Relaxed structures: P63/mmc YCuO2(10-10) on C2/m Gd3BiO3(001)

2 cells of YCuO2(10-10) on 3 of Gd3BiO3(001), with [1-210] along [110]; the film is strained by −0.3% and −2.2% in the plane and +0.9% along its normal. The learned potential PET-MAD placed the film on the substrate, for up to three pairs of terminations. DFT then relaxed up to 6 Å on each side of the interface, with the rest of the substrate held and the rest of the film rigid, and the same atoms of each slab alone.

The strained slab of P63/mmc YCuO2(10-10) alone (24 Cu, 48 O and 24 Y atoms), relaxed in r2SCAN+rVV10:
96
Lattice="-1.9673 6.5978 0 -11.804 0 0 0 0 30.72" pbc="T T F"
O -11.583 0.493 6.728
O -4.203 2.728 6.73
O -12.567 3.792 6.728
O -5.186 6.026 6.73
Cu -2.483 3.261 6.765
Cu -3.466 6.557 6.765
Y -4.506 0.841 7.711
Y -11.28 2.379 7.709
Y -5.491 4.139 7.711
Y -12.263 5.679 7.709
O -9.613 1.082 8.688
O -6.173 2.138 8.69
O -10.596 4.379 8.688
O -7.157 5.438 8.689
Cu -7.893 1.611 8.764
Cu -8.877 4.908 8.764
O -13.059 5.444 9.75
O -3.71 1.075 9.752
Cu -1.991 1.609 9.757
O -12.076 2.144 9.75
O -4.694 4.374 9.751
Cu -2.975 4.91 9.754
Y -10.55 0.804 10.748
Y -5.235 2.416 10.75
Y -11.535 4.103 10.748
Y -6.22 5.715 10.75
O -5.686 0.485 11.801
O -10.099 2.735 11.798
Cu -8.384 3.259 11.788
O -6.67 3.784 11.801
O -11.082 6.034 11.798
Cu -9.368 6.559 11.789
O -11.583 0.505 12.78
O -4.201 2.715 12.78
Cu -2.481 3.258 12.783
O -12.567 3.804 12.78
O -5.184 6.014 12.78
Cu -3.465 6.557 12.783
Y -4.693 0.784 13.821
Y -11.088 2.437 13.819
Y -5.676 4.083 13.821
Y -12.071 5.736 13.819
O -9.611 1.071 14.86
Cu -7.891 1.61 14.856
O -6.17 2.151 14.86
O -10.595 4.37 14.86
Cu -8.874 4.909 14.856
O -7.154 5.449 14.86
O -3.709 1.066 15.856
Cu -1.989 1.609 15.858
O -12.075 2.154 15.856
O -4.693 4.365 15.856
Cu -2.973 4.908 15.858
O -13.059 5.453 15.856
Y -10.596 0.788 16.895
Y -5.185 2.433 16.896
Y -11.58 4.087 16.895
Y -6.168 5.732 16.896
O -5.679 0.501 17.936
O -10.103 2.721 17.936
Cu -8.382 3.26 17.931
O -6.662 3.8 17.936
O -11.087 6.019 17.936
Cu -9.366 6.559 17.931
O -11.583 0.505 18.932
O -4.201 2.715 18.932
Cu -2.481 3.258 18.934
O -12.567 3.804 18.932
O -5.184 6.014 18.932
Cu -3.465 6.557 18.934
Y -4.654 0.788 19.975
Y -11.125 2.434 19.973
Y -5.637 4.087 19.975
Y -12.109 5.733 19.973
O -9.615 1.087 20.979
Cu -7.891 1.61 20.984
O -6.168 2.132 20.979
O -10.598 4.386 20.979
Cu -8.874 4.909 20.984
O -7.152 5.431 20.979
Cu -1.991 1.609 21.933
Cu -2.975 4.908 21.933
O -3.71 1.069 22.031
O -12.076 2.148 22.027
O -4.694 4.368 22.031
O -13.06 5.447 22.027
Y -10.425 0.846 23.019
Y -5.356 2.375 23.019
Y -11.409 4.144 23.019
Y -6.34 5.674 23.019
O -5.675 0.484 23.998
O -10.109 2.736 23.994
Cu -8.384 3.262 23.962
O -6.658 3.783 23.998
O -11.092 6.035 23.994
Cu -9.368 6.561 23.962
